Relaxed point defects in GeMn4Ca33O38 (R3)

Each is one defect in a periodic cell, named by the atoms that it adds and removes. Nearby atoms may have rearranged, and its site needn't be the most stable one. Unless it was free, the lattice is the bulk crystal's, which may come from another functional.

One Mn vacancy (Ca33GeMn3O38, net moment 5 μB), relaxed in r2SCAN+U:
75
Lattice="7.3376 4.2364 5.5023 -7.3376 4.2364 5.5023 0 -8.4728 5.5023" pbc="T T T"
Ca 1.212 -1.51 2.748
Ca -1.978 -0.258 2.691
Ca 0.693 1.804 2.688
O 2.545 1.982 3.936
O 0.39 -3.306 4.092
O -0.029 0.009 4.089
O -3.125 1.423 4.137
Mn -0.327 -5.092 5.364
Ca 2.325 -3.098 5.494
Ca -0.747 -1.765 5.497
Ca -3.862 -0.404 5.475
Ca 1.992 0.285 5.507
Ca -1.153 1.563 5.49
Mn -4.216 2.894 5.517
Ca 1.635 3.541 5.485
Ge 7.259 4.051 5.638
O -5.769 4.425 6.549
O -0.966 -7.2 6.64
O 1.495 -4.883 6.812
O -1.514 -3.618 6.841
O -4.978 1.218 6.813
O 6.751 2.684 6.77
O -2.421 3.156 6.814
O 4.267 -2.93 6.912
O -4.608 -2.197 6.869
O 1.136 -1.525 6.899
O -1.889 -0.208 6.884
O 0.776 1.753 6.866
O 0.38 5.168 6.88
O 3.836 0.318 6.982
O 3.388 3.95 6.988
Ca 3.396 -4.727 8.218
Ca 0.368 -3.328 8.226
Ca -2.672 -1.954 8.241
Ca -5.766 -0.591 8.214
Mn 0.039 0.004 8.245
Ca 5.758 0.692 8.209
Ca -3.04 1.37 8.23
Ca 2.742 2.003 8.177
Ca -0.333 3.313 8.222
Ca -2.365 -5.285 8.283
Ca 3.074 -1.351 8.27
Ca 2.301 5.394 8.262
Ca -3.37 4.749 8.365
O -1.431 4.798 9.508
O -0.421 -5.116 9.599
O -3.497 -3.8 9.648
O 2.377 -3.165 9.63
O -6.532 -2.253 9.587
O -0.752 -1.754 9.595
O -3.843 -0.414 9.612
O 1.897 0.223 9.603
O -1.107 1.52 9.575
O 4.653 2.249 9.593
O -4.227 2.933 9.611
O 1.558 3.608 9.635
O 5.109 -1.088 9.679
O 5.93 -4.312 9.854
O 1.021 7.163 9.874
Ca -1.554 -3.555 11.018
Ca 4.312 -2.969 11.012
Ca -4.697 -2.22 10.961
Ca 1.163 -1.549 11
Ca -1.903 -0.193 10.993
Ca 3.893 0.444 10.996
Ca 0.79 1.791 10.961
Ca -2.308 3.213 11.015
Ca 0.338 5.163 10.975
O -2.718 -1.985 12.413
O 3.103 -1.303 12.403
O 0.019 0.016 12.397
O -0.372 3.414 12.361
Ca -0.799 -1.766 13.825
Ca 1.899 0.298 13.803
Ca -1.088 1.628 13.784
